Relaxed crystal structures

K2RuCl6 (C2/m), relaxed in r2SCAN:
{"group": "C2/m", "cell": {"a": 11.732, "b": 7.06, "c": 11.704, "beta": 104.49}, "sites": [["K", "4i", 0.1203, 0, 0.3719], ["K", "4i", 0.3783, 0, 0.127], ["Ru", "4i", 0.2507, 0, 0.7494], ["Cl", "4i", 0.1096, 0, 0.8559], ["Cl", "4i", 0.392, 0, 0.6437], ["Cl", "8j", 0.1438, 0.2648, 0.1247], ["Cl", "8j", 0.1449, 0.2351, 0.624]]}

EuRuB4 (Pbam), relaxed in r2SCAN:
{"group": "Pbam", "cell": {"a": 6.016, "b": 11.653, "c": 3.578}, "sites": [["Eu", "4g", 0.1272, 0.1504, 0], ["Ru", "4g", 0.1356, 0.4108, 0], ["B", "4h", 0.0247, 0.6899, 0.5], ["B", "4h", 0.1115, 0.5461, 0.5], ["B", "4h", 0.1387, 0.9688, 0.5], ["B", "4h", 0.2165, 0.8159, 0.5]]}

EuRu2As2 (I4/mmm), relaxed in r2SCAN:
{"group": "I4/mmm", "cell": {"a": 4.172, "c": 10.804}, "sites": [["Eu", "2a", 0, 0, 0], ["Ru", "4d", 0, 0.5, 0.25], ["As", "4e", 0, 0, 0.3627]]}

RuO2 (I41/amd), relaxed in r2SCAN:
{"group": "I4_1/amd", "origin": 1, "cell": {"a": 3.868, "c": 9.609}, "sites": [["Ru", "4a", 0, 0, 0], ["O", "8e", 0, 0, 0.2073]]}

GdRu2Al10 (Cmcm), relaxed in r2SCAN:
{"group": "Cmcm", "cell": {"a": 9.032, "b": 10.213, "c": 9.096}, "sites": [["Gd", "4c", 0, 0.1258, 0.25], ["Ru", "8d", 0.25, 0.25, 0], ["Al", "8e", 0.2263, 0, 0], ["Al", "8f", 0, 0.1587, 0.6004], ["Al", "8f", 0, 0.377, 0.0503], ["Al", "8g", 0.1497, 0.6304, 0.25], ["Al", "8g", 0.2258, 0.3646, 0.25]]}
